Relaxed structures from a DFT study of interstitial Li at the prismatic stacking fault on (11-20) in ZnO (P63mc)

They can include metastable forms and reference structures, such as a clean host or a free molecule. Learned potentials proposed many of the starting structures, and made any amorphous part.

A guest at one site (LiO120Zn120, charge +1), relaxed in r2SCAN:
241
Lattice="10.4233 0 0 0 11.2085 0 -2.6058 0 24.4823" pbc="T T T"
Zn 0.02 0.932 0.693
O 3.255 0.928 0.701
Zn 5.233 0.93 0.704
O 8.466 0.931 0.692
O 0.648 4.67 0.694
Zn 2.626 4.668 0.7
O 5.859 4.669 0.695
Zn 7.836 4.668 0.699
Zn 0.02 6.537 0.697
O 3.254 6.533 0.694
Zn 5.232 6.536 0.7
O 8.465 6.535 0.692
O 0.648 10.274 0.688
Zn 2.626 10.27 0.702
O 5.861 10.272 0.695
Zn 7.839 10.272 0.698
O 0.65 1.867 2.305
Zn 2.628 1.866 2.318
O 5.863 1.867 2.315
Zn 7.841 1.866 2.314
Zn 0.022 3.734 2.313
O 3.256 3.732 2.312
Zn 5.234 3.733 2.315
O 8.468 3.733 2.31
O 0.65 7.471 2.309
Zn 2.628 7.469 2.314
O 5.863 7.47 2.312
Zn 7.84 7.471 2.312
Zn 0.023 9.338 2.308
O 3.257 9.335 2.313
Zn 5.235 9.337 2.315
O 8.468 9.338 2.311
Zn 0.022 0.93 3.92
O 3.258 0.93 3.93
Zn 5.236 0.93 3.931
O 8.468 0.932 3.931
O 0.651 4.668 3.928
Zn 2.629 4.669 3.928
O 5.862 4.668 3.93
Zn 7.84 4.669 3.926
Zn 0.022 6.534 3.924
O 3.256 6.535 3.929
Zn 5.234 6.535 3.928
O 8.468 6.537 3.928
O 0.651 10.272 3.924
Zn 2.629 10.272 3.927
O 5.863 10.271 3.931
Zn 7.84 10.273 3.927
O 0.65 1.863 5.539
Zn 2.628 1.868 5.542
Zn 7.84 1.869 5.546
Zn 0.021 3.73 5.54
O 3.255 3.735 5.547
Zn 5.233 3.73 5.543
O 8.466 3.736 5.546
O 0.648 7.466 5.546
Zn 2.626 7.472 5.542
O 5.86 7.468 5.548
Zn 7.838 7.475 5.54
Zn 0.021 9.333 5.535
O 3.256 9.338 5.546
Zn 5.233 9.335 5.545
O 8.466 9.342 5.55
O 5.862 1.864 5.551
Zn 0.018 0.918 7.138
Zn 7.831 4.68 7.147
Zn 0.013 6.52 7.147
O 3.255 0.937 7.162
Zn 5.231 0.922 7.156
O 8.466 0.941 7.173
O 0.644 4.657 7.165
Zn 2.62 4.677 7.151
O 5.856 4.661 7.166
O 3.251 6.541 7.164
Zn 5.226 6.526 7.152
O 8.461 6.546 7.165
O 0.648 10.263 7.157
Zn 2.624 10.281 7.15
O 5.859 10.266 7.167
Zn 7.834 10.286 7.154
O 0.656 1.857 8.759
Zn 2.632 1.874 8.777
O 5.868 1.859 8.78
Zn 7.842 1.877 8.792
Zn 0.018 3.722 8.781
O 3.25 3.744 8.778
Zn 5.226 3.722 8.779
O 8.466 3.744 8.771
O 0.649 7.45 8.774
Zn 2.625 7.477 8.779
O 5.86 7.464 8.777
Zn 7.834 7.491 8.776
Zn 0.018 9.313 8.761
O 3.261 9.341 8.771
Zn 5.236 9.333 8.786
O 8.466 9.357 8.785
Zn 0.026 0.937 10.32
Zn 7.831 4.651 10.343
O 3.295 0.983 10.37
Zn 5.266 0.963 10.375
O 8.484 1.008 10.415
O 0.651 4.601 10.395
Zn 2.619 4.639 10.361
O 5.863 4.608 10.386
Zn 0.026 6.562 10.365
O 3.264 6.593 10.387
Zn 5.234 6.573 10.363
O 8.478 6.605 10.38
O 0.669 10.192 10.364
Zn 2.644 10.233 10.36
O 5.888 10.213 10.392
Zn 7.856 10.254 10.379
O 0.697 0.961 12.181
Zn 2.672 0.96 12.222
Zn 5.185 4.643 12.23
O 8.468 4.611 12.222
Zn 2.619 6.58 12.245
O 5.861 6.589 12.247
Zn 7.829 6.581 12.229
Zn 0.029 10.21 12.213
O 3.277 10.209 12.24
Zn 5.247 10.228 12.248
O 5.888 0.996 12.269
Zn 7.857 0.975 12.29
Zn 0.014 4.636 12.255
O 3.221 4.606 12.254
O 0.647 6.593 12.254
O 8.48 10.227 12.271
Zn 0.08 1.817 13.721
Zn 7.709 3.767 13.741
Zn 5.166 1.866 13.833
Zn 2.568 3.729 13.839
Zn -0.009 7.518 13.814
O 3.241 7.471 13.847
Zn 5.218 7.472 13.839
Zn 2.604 9.335 13.825
Zn 7.813 9.296 13.831
O 3.19 1.858 13.857
O 8.472 1.896 13.936
O 0.567 3.73 13.894
O 5.776 3.744 13.853
O 8.44 7.426 13.862
O 5.84 9.343 13.863
O 0.626 9.378 13.85
Zn 7.704 0.807 15.477
Zn 2.556 0.922 15.474
O 5.77 0.932 15.472
O 0.555 0.995 15.472
Li -1.238 2.791 15.475
O 8.46 4.561 15.469
O 3.166 4.67 15.472
Zn 5.142 4.681 15.473
Zn 0.068 4.822 15.475
O 5.834 6.521 15.469
Zn 7.81 6.47 15.47
O 0.636 6.637 15.469
Zn 2.618 6.566 15.472
O 8.431 10.226 15.469
Zn -0.017 10.3 15.47
O 3.188 10.272 15.469
Zn 5.158 10.256 15.472
O 8.463 1.904 17.006
O 0.553 3.719 17.049
O 3.166 1.859 17.095
Zn 5.144 1.865 17.095
Zn 2.556 3.734 17.095
O 5.765 3.738 17.089
O 8.428 7.431 17.075
Zn -0.02 7.512 17.114
O 3.229 7.476 17.094
Zn 5.208 7.467 17.091
Zn 2.591 9.339 17.101
O 5.826 9.337 17.077
Zn 7.8 9.299 17.094
O 0.611 9.373 17.088
Zn 0.079 1.802 17.221
Zn 7.702 3.779 17.185
O 5.841 0.943 18.683
Zn 7.818 0.947 18.672
Zn -0.017 4.669 18.709
O 3.188 4.663 18.701
Zn 5.161 4.681 18.734
O 8.428 4.676 18.729
O 0.611 6.535 18.695
Zn 2.591 6.543 18.715
O 5.824 6.533 18.705
Zn 7.799 6.548 18.729
Zn -0.018 10.243 18.741
O 3.242 10.261 18.71
Zn 5.22 10.273 18.709
O 8.43 10.282 18.682
O 0.644 0.894 18.788
Zn 2.629 0.912 18.751
O -1.986 1.866 20.294
O 3.245 1.87 20.336
Zn 5.223 1.865 20.33
O 0.617 3.733 20.314
Zn 2.597 3.73 20.342
O 5.831 3.738 20.318
O -1.978 7.481 20.322
Zn 0 7.457 20.34
O 3.233 7.464 20.323
Zn 5.21 7.475 20.335
O 0.633 9.322 20.335
Zn 2.612 9.332 20.339
O 5.843 9.341 20.318
Zn 7.819 9.351 20.328
Zn -0.011 1.872 20.383
Zn 7.806 3.734 20.357
O 5.851 0.932 21.935
Zn 7.826 0.932 21.94
O -1.971 4.672 21.945
O 3.238 4.666 21.941
O 0.636 6.53 21.943
O 5.846 6.536 21.937
O -1.965 10.277 21.933
O 3.244 10.271 21.942
Zn 5.221 10.273 21.949
O 0.64 0.926 21.961
Zn 2.619 0.93 21.962
Zn 0.007 4.667 21.954
Zn 5.215 4.671 21.954
Zn 2.614 6.535 21.954
Zn 7.823 6.541 21.951
Zn 0.013 10.266 21.959
O -1.965 1.868 23.547
Zn 0.013 1.865 23.583
O 3.251 1.867 23.564
Zn 5.228 1.865 23.565
O 0.642 3.731 23.558
Zn 2.621 3.732 23.57
O 5.853 3.734 23.556
Zn 7.83 3.735 23.571
O -1.963 7.473 23.556
Zn 0.015 7.468 23.569
O 3.25 7.47 23.558
Zn 5.228 7.471 23.566
O 0.645 9.333 23.563
Zn 2.623 9.337 23.57
O 5.856 9.339 23.555
Zn 7.834 9.341 23.561

A guest at one site (LiO120Zn120, charge +1), relaxed in r2SCAN:
241
Lattice="10.4233 0 0 0 11.2085 0 -2.6058 0 24.4823" pbc="T T T"
Zn 0.023 0.938 0.699
O 3.257 0.936 0.698
Zn 5.235 0.936 0.7
O 8.469 0.936 0.696
O 0.651 4.675 0.696
Zn 2.629 4.672 0.7
O 5.863 4.674 0.698
Zn 7.841 4.673 0.698
Zn 0.023 6.542 0.694
O 3.258 6.539 0.699
Zn 5.236 6.541 0.701
O 8.469 6.541 0.696
O 0.65 10.279 0.69
Zn 2.628 10.277 0.702
O 5.864 10.278 0.7
Zn 7.842 10.277 0.699
O 0.65 1.872 2.315
Zn 2.628 1.871 2.314
O 5.862 1.871 2.317
Zn 7.84 1.87 2.313
Zn 0.022 3.739 2.312
O 3.256 3.738 2.316
Zn 5.234 3.739 2.314
O 8.468 3.738 2.315
O 0.65 7.476 2.311
Zn 2.629 7.475 2.313
O 5.863 7.475 2.317
Zn 7.84 7.475 2.314
Zn 0.022 9.343 2.306
O 3.258 9.342 2.315
Zn 5.236 9.343 2.316
O 8.467 9.343 2.317
Zn 0.02 0.937 3.929
O 3.253 0.937 3.935
Zn 5.231 0.935 3.928
O 8.465 0.936 3.933
O 0.647 4.672 3.933
Zn 2.625 4.674 3.928
O 5.859 4.672 3.935
Zn 7.837 4.674 3.926
Zn 0.02 6.539 3.922
O 3.254 6.54 3.932
Zn 5.232 6.54 3.93
O 8.465 6.542 3.935
O 0.648 10.278 3.925
Zn 2.626 10.279 3.925
O 5.86 10.277 3.937
Zn 7.838 10.277 3.932
Zn 2.619 1.875 5.543
Zn 7.831 1.873 5.54
Zn 0.013 3.735 5.541
Zn 5.226 3.736 5.544
O 0.643 7.473 5.546
Zn 2.622 7.478 5.54
Zn 7.832 7.478 5.545
Zn 0.014 9.339 5.528
O 3.251 9.345 5.547
Zn 5.229 9.339 5.546
O 0.641 1.868 5.556
O 5.853 1.868 5.554
O 3.249 3.741 5.552
O 8.459 3.741 5.552
O 5.855 7.472 5.555
O 8.459 9.346 5.562
Zn 0.007 6.524 7.142
Zn 2.615 10.288 7.145
Zn 0.006 0.931 7.159
O 3.236 0.947 7.174
Zn 5.212 0.924 7.15
O 8.454 0.938 7.165
O 0.637 4.661 7.169
Zn 2.613 4.683 7.152
O 5.849 4.665 7.171
Zn 7.824 4.688 7.151
O 3.245 6.546 7.165
Zn 5.22 6.531 7.157
O 8.455 6.553 7.176
O 0.638 10.276 7.151
O 5.85 10.27 7.174
Zn 7.823 10.283 7.167
Zn -0.005 9.322 8.734
O 0.622 1.857 8.803
Zn 2.597 1.886 8.781
O 5.84 1.858 8.783
Zn 7.815 1.884 8.759
Zn 0.009 3.732 8.788
O 3.241 3.746 8.781
Zn 5.216 3.731 8.783
O 8.457 3.743 8.773
O 0.642 7.469 8.763
Zn 2.62 7.486 8.776
O 5.854 7.463 8.788
Zn 7.828 7.481 8.796
Zn 5.24 9.331 8.791
O 3.262 9.35 8.765
O 8.446 9.359 8.817
Zn 0.02 6.581 10.35
O 0.67 10.217 10.326
Zn 2.651 10.246 10.342
Zn 0.01 0.973 10.401
O 3.221 1 10.4
Zn 5.186 0.968 10.354
O 8.458 1.009 10.379
O 0.66 4.626 10.387
Zn 2.632 4.649 10.369
O 5.867 4.605 10.391
Zn 7.834 4.629 10.361
O 3.26 6.61 10.385
Zn 5.229 6.566 10.375
O 8.474 6.585 10.396
O 5.868 10.225 10.408
Zn 7.84 10.255 10.418
Zn 0.103 10.058 12.126
O 5.796 1.022 12.248
Zn 7.72 1.122 12.151
O 3.266 4.629 12.246
O 8.463 4.562 12.249
Zn 0.004 4.691 12.237
Zn 2.615 6.587 12.242
O 0.641 6.652 12.235
O 3.212 10.207 12.247
Zn 5.183 10.249 12.25
O 0.575 0.919 12.305
Zn 2.567 0.95 12.259
Zn 5.236 4.63 12.256
Zn 7.822 6.527 12.252
O 5.859 6.595 12.256
O 8.507 10.258 12.32
Li -1.208 0.001 13.797
O 8.475 1.777 13.844
Zn 0.093 2.02 13.833
Zn 2.631 3.771 13.846
Zn 5.175 7.46 13.842
Zn 7.725 9.228 13.812
O 3.167 1.868 13.855
Zn 5.142 1.891 13.852
O 5.845 3.73 13.863
Zn 7.821 3.691 13.855
O 0.646 3.842 13.856
O 8.438 7.425 13.854
Zn -0.009 7.476 13.86
O 3.204 7.466 13.862
Zn 2.578 9.327 13.853
O 5.787 9.349 13.852
O 0.576 9.376 13.866
O 0.56 0.93 15.433
O 8.474 10.317 15.372
Zn 2.558 0.929 15.485
O 5.774 0.949 15.471
O 8.433 4.638 15.469
Zn -0.018 4.711 15.509
O 3.232 4.669 15.484
Zn 5.208 4.681 15.484
Zn 2.597 6.532 15.494
O 5.827 6.548 15.465
Zn 7.798 6.504 15.486
O 0.618 6.567 15.485
O 3.177 10.267 15.479
Zn 5.154 10.285 15.478
Zn 7.713 0.97 15.555
Zn 0.074 10.226 15.598
Zn 7.827 9.365 17.041
Zn -0.015 1.869 17.092
O 3.196 1.862 17.084
Zn 5.169 1.885 17.116
O 8.43 1.876 17.103
O 0.615 3.734 17.085
Zn 2.595 3.74 17.104
O 5.828 3.739 17.091
Zn 7.802 3.747 17.117
Zn -0.013 7.451 17.129
O 3.245 7.464 17.096
Zn 5.224 7.483 17.096
O 8.435 7.489 17.066
Zn 2.631 9.323 17.132
O 5.849 9.36 17.063
O 0.646 9.311 17.162
O 0.621 0.936 18.698
Zn 2.601 0.931 18.727
O 5.836 0.943 18.702
Zn 7.811 0.937 18.736
O -1.975 4.685 18.708
Zn 0.003 4.662 18.727
O 3.236 4.666 18.71
Zn 5.213 4.681 18.721
O 0.636 6.527 18.722
Zn 2.615 6.534 18.726
O 5.847 6.547 18.703
Zn 7.822 6.556 18.712
O -1.982 10.277 18.672
O 3.249 10.28 18.719
Zn 5.228 10.278 18.711
Zn -0.007 10.283 18.762
O -1.968 1.875 20.326
Zn 0.01 1.869 20.338
O 3.241 1.869 20.325
Zn 5.218 1.874 20.338
O 0.639 3.733 20.33
Zn 2.617 3.737 20.341
O 5.849 3.741 20.323
Zn 7.826 3.745 20.336
O -1.962 7.481 20.318
Zn 0.016 7.47 20.345
O 3.247 7.475 20.328
Zn 5.225 7.477 20.335
O 0.643 9.339 20.343
Zn 2.622 9.341 20.345
O 5.854 9.345 20.318
Zn 7.83 9.346 20.319
O 0.644 0.934 21.943
O 5.856 0.938 21.941
O -1.961 4.677 21.942
O 3.252 4.673 21.945
O 0.648 6.537 21.949
O 5.859 6.542 21.94
Zn 7.836 6.545 21.946
O -1.963 10.279 21.929
O 3.254 10.278 21.949
Zn 5.231 10.278 21.948
Zn 2.623 0.936 21.955
Zn 7.833 0.939 21.954
Zn 0.017 4.671 21.955
Zn 5.23 4.675 21.952
Zn 2.625 6.54 21.955
Zn 0.015 10.277 21.965
O -1.956 1.873 23.561
Zn 0.022 1.87 23.568
O 3.255 1.872 23.563
Zn 5.232 1.871 23.566
O 0.65 3.736 23.563
Zn 2.628 3.739 23.569
O 5.861 3.738 23.56
Zn 7.839 3.741 23.565
O -1.956 7.478 23.556
Zn 0.022 7.474 23.57
O 3.257 7.476 23.563
Zn 5.235 7.476 23.566
O 0.65 9.34 23.567
Zn 2.629 9.343 23.571
O 5.862 9.344 23.559
Zn 7.839 9.345 23.558

A guest at one site (LiO120Zn120, charge +1), relaxed in r2SCAN:
241
Lattice="10.4233 0 0 0 11.2085 0 -2.6058 0 24.4823" pbc="T T T"
Zn 0.018 0.935 0.689
O 3.253 0.926 0.686
Zn 5.23 0.929 0.682
O 8.464 0.932 0.697
O 0.643 4.668 0.705
Zn 2.62 4.666 0.669
O 5.859 4.668 0.689
Zn 7.836 4.667 0.689
Zn 0.015 6.537 0.682
O 3.249 6.532 0.693
Zn 5.228 6.533 0.681
O 8.461 6.536 0.696
O 0.645 10.275 0.694
Zn 2.622 10.269 0.68
O 5.857 10.271 0.691
Zn 7.835 10.273 0.685
O 0.643 1.871 2.317
Zn 2.621 1.86 2.29
O 5.852 1.864 2.309
Zn 7.83 1.867 2.302
Zn 0.012 3.735 2.316
O 3.248 3.728 2.292
Zn 5.227 3.731 2.292
O 8.459 3.735 2.319
O 0.637 7.473 2.309
Zn 2.615 7.468 2.298
O 5.846 7.467 2.311
Zn 7.823 7.472 2.298
Zn 0.008 9.343 2.299
O 3.244 9.331 2.306
Zn 5.222 9.335 2.296
O 8.455 9.339 2.314
Zn 0.004 0.946 3.924
O 3.241 0.916 3.914
Zn 5.22 0.924 3.911
O 8.452 0.937 3.934
Zn 2.598 4.672 3.873
O 5.855 4.67 3.917
Zn 7.833 4.668 3.925
Zn -0.007 6.535 3.9
O 3.226 6.534 3.937
Zn 5.206 6.53 3.91
O 8.441 6.541 3.934
O 0.63 10.284 3.928
Zn 2.608 10.26 3.909
O 5.841 10.265 3.926
Zn 7.818 10.28 3.915
O 0.623 4.667 3.963
Zn 2.592 1.841 5.507
O 5.85 1.854 5.54
Zn 7.829 1.873 5.541
O 3.251 3.701 5.474
Zn 5.237 3.713 5.504
O 0.612 7.475 5.532
Zn 2.591 7.468 5.543
Zn 7.774 7.483 5.52
Zn -0.016 9.345 5.518
Zn 5.2 9.339 5.532
O 8.433 9.337 5.545
O 0.617 1.879 5.57
Zn 0.009 3.755 5.595
O 8.454 3.75 5.574
O 5.801 7.461 5.552
O 3.22 9.333 5.551
Zn 2.679 4.616 7.037
Zn -0.02 0.894 7.15
Zn 5.203 0.922 7.142
Zn -0.106 6.569 7.08
Zn 2.588 10.309 7.127
O 8.433 0.938 7.171
O 3.224 0.957 7.15
O 5.782 4.657 7.157
Zn 7.759 4.675 7.158
O 3.165 6.528 7.202
Zn 5.164 6.527 7.152
O 8.378 6.548 7.165
O 0.615 10.237 7.167
O 5.837 10.268 7.152
Zn 7.813 10.279 7.152
O 0.656 4.707 7.264
O 0.62 1.815 8.782
Zn 2.596 1.866 8.776
O 5.809 1.856 8.774
Zn 7.78 1.85 8.794
Zn -0.093 3.618 8.824
Zn 5.183 3.718 8.784
O 8.392 3.739 8.784
O 3.181 3.766 8.769
Li 1.396 5.6 8.837
O 0.657 7.375 8.791
O 5.772 7.466 8.781
Zn 7.747 7.49 8.784
Zn 2.699 7.619 8.803
Zn 0.003 9.289 8.78
O 8.45 9.329 8.773
O 3.251 9.44 8.78
Zn 5.236 9.37 8.79
O 0.689 4.65 10.315
O 3.181 6.519 10.331
Zn 0.004 0.917 10.383
O 3.246 1.041 10.4
Zn 5.22 0.976 10.394
O 8.464 0.985 10.38
O 5.817 4.597 10.389
Zn 7.789 4.639 10.386
Zn 5.172 6.548 10.377
O 8.401 6.621 10.389
O 0.645 10.16 10.386
O 5.871 10.227 10.39
Zn 7.841 10.228 10.381
Zn 2.61 10.289 10.399
Zn 2.708 4.449 10.509
Zn -0.098 6.72 10.484
O 0.656 0.974 12.239
Zn 0.022 4.646 12.217
O 8.473 4.615 12.229
Zn 2.615 6.572 12.235
O 5.827 6.599 12.237
O 3.265 10.224 12.249
O 8.472 10.204 12.246
Zn 2.626 0.971 12.286
O 5.865 1 12.252
Zn 7.834 0.956 12.261
O 3.275 4.608 12.309
Zn 5.256 4.636 12.294
O 0.64 6.608 12.257
Zn 7.792 6.567 12.282
Zn 0.016 10.227 12.274
Zn 5.238 10.247 12.267
Zn 0.009 1.871 13.839
O 8.459 1.853 13.849
O 0.628 3.749 13.817
Zn 7.845 3.721 13.845
O 3.227 7.455 13.833
Zn 2.615 9.33 13.848
O 3.248 1.859 13.872
Zn 5.226 1.875 13.861
Zn 2.6 3.712 13.901
O 5.867 3.74 13.871
Zn -0.003 7.483 13.877
Zn 5.203 7.485 13.855
O 8.446 7.457 13.854
O 0.639 9.341 13.863
O 5.846 9.345 13.855
Zn 7.821 9.329 13.853
O 0.637 0.943 15.459
Zn 2.613 0.913 15.493
O 5.85 0.936 15.472
Zn 7.826 0.921 15.479
Zn 0.005 4.672 15.467
O 3.244 4.665 15.484
Zn 5.221 4.677 15.492
O 8.455 4.66 15.463
O 0.636 6.536 15.47
Zn 2.611 6.529 15.476
O 5.842 6.545 15.462
Zn 7.817 6.522 15.486
Zn 0.006 10.286 15.485
O 3.242 10.259 15.466
Zn 5.218 10.282 15.485
O 8.454 10.264 15.466
Zn 0.014 1.867 17.089
O 3.249 1.862 17.089
Zn 5.227 1.867 17.097
O 8.46 1.862 17.083
O 0.641 3.735 17.072
Zn 2.619 3.728 17.105
O 5.856 3.734 17.09
Zn 7.834 3.729 17.091
Zn 0.013 7.471 17.095
O 3.247 7.466 17.08
Zn 5.225 7.473 17.094
O 8.458 7.466 17.083
O 0.641 9.339 17.083
Zn 2.618 9.333 17.094
O 5.854 9.339 17.085
Zn 7.832 9.334 17.093
O 0.647 0.93 18.699
Zn 2.625 0.928 18.712
O 5.859 0.93 18.706
Zn 7.837 0.93 18.708
O -1.959 4.666 18.702
Zn 0.019 4.666 18.701
O 3.254 4.668 18.708
Zn 5.232 4.668 18.714
O 0.647 6.533 18.702
Zn 2.625 6.534 18.706
O 5.858 6.535 18.702
Zn 7.836 6.533 18.709
O -1.959 10.27 18.703
Zn 0.018 10.272 18.708
O 3.253 10.269 18.702
Zn 5.231 10.272 18.71
O -1.956 1.865 20.321
Zn 0.022 1.864 20.319
O 3.256 1.865 20.322
Zn 5.234 1.865 20.325
O 0.649 3.731 20.314
Zn 2.627 3.732 20.326
O 5.863 3.732 20.325
Zn 7.841 3.733 20.324
O -1.956 7.469 20.321
Zn 0.022 7.468 20.322
O 3.256 7.469 20.319
Zn 5.234 7.469 20.323
O 0.65 9.335 20.319
Zn 2.628 9.336 20.323
O 5.862 9.336 20.322
Zn 7.839 9.337 20.323
O 0.651 0.928 21.935
Zn 2.629 0.929 21.938
O 5.863 0.93 21.942
Zn 7.841 0.932 21.939
O -1.956 4.667 21.943
Zn 0.022 4.666 21.93
O 3.257 4.668 21.939
Zn 5.235 4.666 21.941
O 0.651 6.533 21.938
Zn 2.629 6.534 21.935
O 5.862 6.534 21.94
Zn 7.84 6.535 21.937
O -1.956 10.272 21.939
Zn 0.022 10.27 21.935
O 3.257 10.271 21.938
Zn 5.235 10.271 21.938
Zn 0.021 1.863 23.547
O 0.649 3.73 23.549
Zn 2.628 3.732 23.55
Zn 0.021 7.468 23.55
O -1.957 1.867 23.56
O 3.256 1.865 23.556
Zn 5.234 1.865 23.554
O 5.862 3.733 23.562
Zn 7.839 3.734 23.558
O -1.957 7.47 23.557
O 3.254 7.469 23.556
Zn 5.232 7.469 23.552
O 0.649 9.334 23.555
Zn 2.627 9.337 23.55
O 5.861 9.336 23.559
Zn 7.838 9.339 23.552

A guest at one site (LiO120Zn120, charge +1), relaxed in r2SCAN:
241
Lattice="10.4233 0 0 0 11.2085 0 -2.6058 0 24.4823" pbc="T T T"
Zn 0.022 0.93 0.679
O 3.256 0.929 0.688
Zn 5.234 0.93 0.686
O 8.467 0.929 0.691
O 0.65 4.668 0.683
Zn 2.628 4.667 0.683
O 5.862 4.667 0.692
Zn 7.84 4.665 0.689
Zn 0.022 6.535 0.68
O 3.257 6.534 0.689
Zn 5.235 6.534 0.687
O 8.467 6.533 0.693
O 0.65 10.272 0.686
Zn 2.628 10.271 0.683
O 5.862 10.271 0.691
Zn 7.84 10.269 0.685
O 0.645 1.866 2.302
Zn 2.624 1.865 2.296
O 5.858 1.864 2.31
Zn 7.835 1.864 2.3
Zn 0.017 3.732 2.29
O 3.253 3.732 2.306
Zn 5.231 3.732 2.303
O 8.462 3.732 2.318
O 0.646 7.47 2.303
Zn 2.625 7.47 2.298
O 5.858 7.468 2.312
Zn 7.836 7.467 2.304
Zn 0.018 9.336 2.295
O 3.252 9.337 2.307
Zn 5.23 9.336 2.3
O 8.463 9.335 2.31
Zn 0.011 0.928 3.905
O 3.245 0.932 3.923
Zn 5.222 0.928 3.915
O 8.456 0.93 3.931
O 0.641 4.668 3.916
Zn 2.62 4.669 3.91
O 5.853 4.666 3.931
Zn 7.829 4.668 3.926
Zn 0.013 6.535 3.908
O 3.246 6.536 3.925
Zn 5.223 6.534 3.919
O 8.458 6.534 3.936
O 0.639 10.271 3.922
Zn 2.618 10.273 3.912
O 5.851 10.269 3.929
Zn 7.828 10.269 3.915
O 0.63 1.863 5.536
Zn 2.61 1.871 5.525
O 5.841 1.864 5.547
Zn 7.816 1.872 5.526
Zn 0.002 3.726 5.508
O 3.241 3.738 5.543
Zn 5.22 3.734 5.536
O 0.631 7.468 5.539
Zn 2.612 7.474 5.528
Zn 7.819 7.466 5.54
Zn 0.005 9.335 5.524
O 3.236 9.341 5.542
Zn 5.213 9.33 5.531
O 8.449 9.335 5.549
O 8.447 3.74 5.571
O 5.843 7.463 5.554
Zn -0.006 0.914 7.125
Zn 5.197 0.919 7.141
O 0.62 4.672 7.133
Zn 2.601 4.688 7.13
Zn -0.02 6.534 7.128
Zn 2.602 10.281 7.141
Zn 7.806 10.295 7.129
O 3.225 0.94 7.156
O 8.439 0.952 7.169
O 5.846 4.654 7.177
Zn 7.821 4.663 7.179
O 3.236 6.545 7.159
Zn 5.213 6.524 7.158
O 8.426 6.542 7.192
O 0.624 10.261 7.16
O 5.835 10.268 7.158
Zn 0.037 3.737 8.722
O 0.614 1.852 8.759
Zn 2.598 1.865 8.772
O 5.824 1.858 8.779
Zn 7.783 1.857 8.764
O 3.181 3.746 8.774
Zn 5.151 3.712 8.761
O 0.612 7.44 8.767
Zn 2.591 7.481 8.764
O 5.832 7.472 8.789
Zn 7.802 7.552 8.765
Zn 0.006 9.31 8.766
O 3.232 9.344 8.77
Zn 5.207 9.346 8.779
O 8.452 9.408 8.782
O 8.459 3.737 8.878
Zn 7.656 4.881 10.235
Zn 0.084 0.862 10.32
O 3.233 0.983 10.376
Zn 5.2 0.971 10.38
O 0.58 4.545 10.415
Zn 2.573 4.623 10.384
O 5.758 4.64 10.353
Zn 0.008 6.549 10.36
O 3.195 6.598 10.381
Zn 5.152 6.613 10.381
O 8.454 6.678 10.394
O 0.652 10.164 10.39
Zn 2.634 10.215 10.378
O 5.872 10.233 10.377
Zn 7.832 10.263 10.384
O 8.52 1.168 10.469
Li 9.031 2.975 10.947
O 8.479 4.466 12.097
O 0.638 1.002 12.223
O 3.217 4.614 12.247
O 0.63 6.623 12.236
O 5.859 6.588 12.235
O 3.248 10.207 12.245
O 8.469 10.201 12.231
Zn 7.778 0.881 12.334
Zn 2.615 0.964 12.256
O 5.834 0.987 12.251
Zn 5.185 4.64 12.251
Zn 0.04 4.724 12.337
Zn 2.61 6.583 12.262
Zn 7.823 6.562 12.256
Zn 0.024 10.241 12.271
Zn 5.213 10.231 12.252
O 8.455 1.861 13.847
Zn 7.812 3.73 13.809
O 5.84 3.751 13.83
O 8.451 7.43 13.84
Zn 5.211 7.475 13.845
O 5.848 9.341 13.84
Zn 7.819 9.303 13.845
Zn 0.011 1.865 13.853
O 3.226 1.855 13.851
Zn 5.2 1.884 13.855
O 0.621 3.742 13.87
Zn 2.602 3.721 13.858
Zn 0.006 7.494 13.866
O 3.234 7.46 13.853
Zn 2.611 9.33 13.855
O 0.632 9.353 13.86
O 8.439 4.653 15.428
O 8.444 10.259 15.447
O 0.631 0.937 15.465
Zn 2.608 0.917 15.484
O 5.844 0.941 15.457
Zn 7.82 0.922 15.482
Zn -0.007 4.678 15.501
O 3.236 4.658 15.465
Zn 5.212 4.676 15.472
O 0.629 6.54 15.464
Zn 2.608 6.522 15.484
O 5.838 6.543 15.459
Zn 7.81 6.518 15.486
Zn -0.002 10.285 15.49
O 3.241 10.264 15.465
Zn 5.217 10.282 15.472
Zn 0.011 1.867 17.096
O 3.244 1.862 17.081
Zn 5.222 1.867 17.09
O 8.457 1.862 17.077
O 0.637 3.734 17.088
Zn 2.617 3.728 17.095
O 5.849 3.736 17.071
Zn 7.826 3.728 17.075
Zn 0.011 7.472 17.096
O 3.241 7.466 17.081
Zn 5.219 7.474 17.091
O 8.456 7.465 17.073
O 0.638 9.339 17.082
Zn 2.617 9.334 17.093
O 5.85 9.34 17.074
Zn 7.826 9.334 17.086
O 0.645 0.929 18.7
Zn 2.623 0.928 18.71
O 5.856 0.931 18.696
Zn 7.834 0.929 18.706
O -1.964 4.665 18.683
Zn 0.014 4.668 18.714
O 3.251 4.666 18.7
Zn 5.229 4.667 18.703
O 0.644 6.534 18.7
Zn 2.622 6.532 18.71
O 5.855 6.536 18.695
Zn 7.832 6.534 18.705
O -1.962 10.27 18.692
Zn 0.016 10.272 18.711
O 3.251 10.27 18.7
Zn 5.229 10.271 18.705
O -1.957 1.866 20.313
Zn 0.022 1.864 20.324
O 3.255 1.865 20.318
Zn 5.233 1.865 20.321
O 0.649 3.731 20.319
Zn 2.628 3.732 20.324
O 5.861 3.733 20.314
Zn 7.838 3.733 20.313
O -1.957 7.469 20.312
Zn 0.021 7.469 20.324
O 3.255 7.469 20.318
Zn 5.233 7.468 20.322
O 0.649 9.335 20.318
Zn 2.628 9.336 20.324
O 5.86 9.336 20.314
Zn 7.838 9.337 20.318
O 0.652 0.929 21.935
Zn 2.63 0.93 21.939
O 5.863 0.93 21.934
Zn 7.841 0.931 21.934
O -1.955 4.667 21.928
Zn 0.023 4.666 21.939
O 3.258 4.667 21.937
Zn 5.236 4.665 21.937
O 0.652 6.533 21.935
Zn 2.63 6.534 21.939
O 5.863 6.534 21.935
Zn 7.841 6.535 21.934
O -1.955 10.272 21.931
Zn 0.024 10.27 21.938
O 3.258 10.271 21.936
Zn 5.236 10.27 21.936
O -1.954 1.866 23.549
Zn 7.841 3.733 23.546
O -1.954 7.47 23.55
Zn 7.841 9.337 23.548
Zn 0.024 1.864 23.551
O 3.258 1.865 23.555
Zn 5.236 1.864 23.552
O 0.652 3.731 23.553
Zn 2.631 3.733 23.554
O 5.863 3.732 23.555
Zn 0.024 7.468 23.552
O 3.258 7.469 23.556
Zn 5.236 7.467 23.554
O 0.652 9.335 23.553
Zn 2.63 9.336 23.553
O 5.863 9.335 23.553
